Relaxed crystal structures

RbPuCl6 (P-31c), relaxed in r2SCAN+U:
{"group": "P-31c", "cell": {"a": 6.961, "c": 12.951}, "sites": [["Rb", "2c", "1/3", "2/3", 0.25], ["Pu", "2b", 0, 0, 0], ["Cl", "12i", 0.0732, 0.3258, 0.6119]]}

Rb7CuPu8Cl48 (P3), relaxed in r2SCAN+U:
{"group": "P3", "cell": {"a": 13.925, "c": 12.702}, "sites": [["Cu", "1a", 0, 0, 0.1045], ["Rb", "3d", 0.5442, 0.0106, 0.2474], ["Rb", "3d", 0.1942, 0.8708, 0.7539], ["Rb", "1c", "2/3", "1/3", 0.6832], ["Pu", "3d", 0.8316, 0.159, -0.0026], ["Pu", "3d", 0.8396, 0.168, 0.4974], ["Pu", "1b", "1/3", "2/3", 0.0014], ["Pu", "1b", "1/3", "2/3", 0.5011], ["Cl", "3d", 0.9845, 0.149, 0.1144], ["Cl", "3d", 0.6937, -0.0312, 0.0613], ["Cl", "3d", 0.7803, 0.2428, 0.1483], ["Cl", "3d", 0.6866, 0.1625, 0.8832], ["Cl", "3d", 0.9734, 0.3503, 0.9395], ["Cl", "3d", 0.89, 0.0761, 0.8504], ["Cl", "3d", 0.8886, 0.3086, 0.645], ["Cl", "3d", 0.7005, 0.0191, 0.6167], ["Cl", "3d", 0.9936, 0.1395, 0.5611], ["Cl", "3d", 0.7898, 0.0287, 0.3523], ["Cl", "3d", 0.9759, 0.3194, 0.3786], ["Cl", "3d", 0.684, 0.1998, 0.4391], ["Cl", "3d", 0.4878, 0.6831, 0.1175], ["Cl", "3d", 0.178, 0.6475, 0.8854], ["Cl", "3d", 0.3777, 0.832, 0.6148], ["Cl", "3d", 0.2894, 0.5011, 0.388]]}

Rb5CuPu6Cl36 (P3), relaxed in r2SCAN+U:
{"group": "P3", "cell": {"a": 12.141, "c": 12.489}, "sites": [["Cu", "1a", 0, 0, 0.1181], ["Rb", "1b", "1/3", "2/3", 0.1797], ["Rb", "1c", "2/3", "1/3", 0.294], ["Rb", "3d", 0.0362, 0.6957, 0.7355], ["Pu", "3d", -0.0069, 0.3162, 0.0036], ["Pu", "3d", 0.0107, 0.3498, 0.5], ["Cl", "3d", 0.0848, 0.2063, 0.1301], ["Cl", "3d", 0.7732, 0.166, 0.0671], ["Cl", "3d", 0.0176, 0.4688, 0.1504], ["Cl", "3d", 0.9096, 0.4209, 0.8813], ["Cl", "3d", 0.2221, 0.4659, 0.9496], ["Cl", "3d", 0.973, 0.164, 0.8568], ["Cl", "3d", 0.145, 0.4949, 0.6517], ["Cl", "3d", 0.8208, 0.2548, 0.6233], ["Cl", "3d", 0.0729, 0.1904, 0.5586], ["Cl", "3d", 0.8742, 0.2042, 0.3532], ["Cl", "3d", 0.2014, 0.4484, 0.3787], ["Cl", "3d", 0.9497, 0.5103, 0.4422]]}

Rb5AgPu6Cl36 (R3), relaxed in r2SCAN+U:
{"group": "R3", "cell": {"a": 12.118, "c": 38.297}, "sites": [["Ag", "3a", 0, 0, 0.0034], ["Rb", "3a", 0, 0, 0.4281], ["Rb", "3a", 0, 0, 0.7601], ["Rb", "9b", 0.0061, 0.6801, 0.2349], ["Pu", "9b", 0.9951, 0.3187, 0.0003], ["Pu", "9b", -0.0039, 0.3308, 0.1661], ["Cl", "9b", 0.0884, 0.2182, 0.0402], ["Cl", "9b", 0.7906, 0.211, 0.0342], ["Cl", "9b", 0.0809, 0.5102, 0.0396], ["Cl", "9b", 0.9009, 0.4165, 0.9612], ["Cl", "9b", 0.1996, 0.4246, 0.9662], ["Cl", "9b", 0.9077, 0.1222, 0.96], ["Cl", "9b", 0.1403, 0.5135, 0.2058], ["Cl", "9b", 0.8049, 0.2888, 0.2021], ["Cl", "9b", 0.022, 0.1789, 0.2058], ["Cl", "9b", 0.8581, 0.1532, 0.1262], ["Cl", "9b", 0.1901, 0.375, 0.1314], ["Cl", "9b", 0.9627, 0.4832, 0.1288]]}

Rb5CuPu6Cl36 (R3), relaxed in r2SCAN+U:
{"group": "R3", "cell": {"a": 12.112, "c": 38.331}, "sites": [["Cu", "3a", 0, 0, 0.0336], ["Rb", "3a", 0, 0, 0.4292], ["Rb", "3a", 0, 0, 0.759], ["Rb", "9b", 0.0068, 0.6787, 0.2366], ["Pu", "9b", 0.9923, 0.3163, -0.0003], ["Pu", "9b", 0.996, 0.3299, 0.1661], ["Cl", "9b", 0.0916, 0.2078, 0.0391], ["Cl", "9b", 0.7898, 0.2055, 0.0347], ["Cl", "9b", 0.0803, 0.5023, 0.0411], ["Cl", "9b", 0.897, 0.418, 0.9624], ["Cl", "9b", 0.1983, 0.427, 0.9663], ["Cl", "9b", 0.9086, 0.1249, 0.9599], ["Cl", "9b", 0.1397, 0.5128, 0.2058], ["Cl", "9b", 0.804, 0.2858, 0.202], ["Cl", "9b", 0.0247, 0.1795, 0.2056], ["Cl", "9b", 0.8594, 0.1516, 0.1261], ["Cl", "9b", 0.19, 0.3754, 0.1311], ["Cl", "9b", 0.9608, 0.4818, 0.1291]]}

Rb5LiPu6Cl36 (R3), relaxed in r2SCAN+U:
{"group": "R3", "cell": {"a": 12.11, "c": 38.227}, "sites": [["Li", "3a", 0, 0, 0.0013], ["Rb", "3a", 0, 0, 0.4282], ["Rb", "3a", 0, 0, 0.7594], ["Rb", "9b", 0.0051, 0.6753, 0.2352], ["Pu", "9b", 0.9938, 0.3132, 1.0003], ["Pu", "9b", 0.9971, 0.331, 0.166], ["Cl", "9b", 0.0809, 0.2037, 0.0385], ["Cl", "9b", 0.7879, 0.2072, 0.0337], ["Cl", "9b", 0.0796, 0.5032, 0.0402], ["Cl", "9b", 0.9014, 0.4112, 0.9606], ["Cl", "9b", 0.1994, 0.4203, 0.9667], ["Cl", "9b", 0.9097, 0.1144, 0.9614], ["Cl", "9b", 0.1444, 0.5153, 0.2049], ["Cl", "9b", 0.8089, 0.292, 0.2032], ["Cl", "9b", 0.0262, 0.1809, 0.2057], ["Cl", "9b", 0.8559, 0.152, 0.1268], ["Cl", "9b", 0.1882, 0.3734, 0.1301], ["Cl", "9b", 0.9618, 0.4828, 0.1289]]}

Rb5AuPu6Cl36 (R3), relaxed in r2SCAN+U:
{"group": "R3", "cell": {"a": 12.083, "c": 38.467}, "sites": [["Au", "3a", 0, 0, 0.0365], ["Rb", "3a", 0, 0, 0.4283], ["Rb", "3a", 0, 0, 0.7587], ["Rb", "9b", 0.0038, 0.6779, 0.2385], ["Pu", "9b", 0.9957, 0.3247, 0.9997], ["Pu", "9b", 0.9969, 0.3298, 0.1659], ["Cl", "9b", 0.1063, 0.2307, 0.039], ["Cl", "9b", 0.7953, 0.2083, 0.0353], ["Cl", "9b", 0.0789, 0.5138, 0.0399], ["Cl", "9b", 0.8908, 0.4171, 0.9626], ["Cl", "9b", 0.1997, 0.4415, 0.9655], ["Cl", "9b", 0.9166, 0.1335, 0.96], ["Cl", "9b", 0.1363, 0.5145, 0.2056], ["Cl", "9b", 0.8015, 0.2824, 0.2008], ["Cl", "9b", 0.0276, 0.1817, 0.2058], ["Cl", "9b", 0.8641, 0.1496, 0.1259], ["Cl", "9b", 0.194, 0.3788, 0.1319], ["Cl", "9b", 0.9599, 0.4792, 0.1281]]}
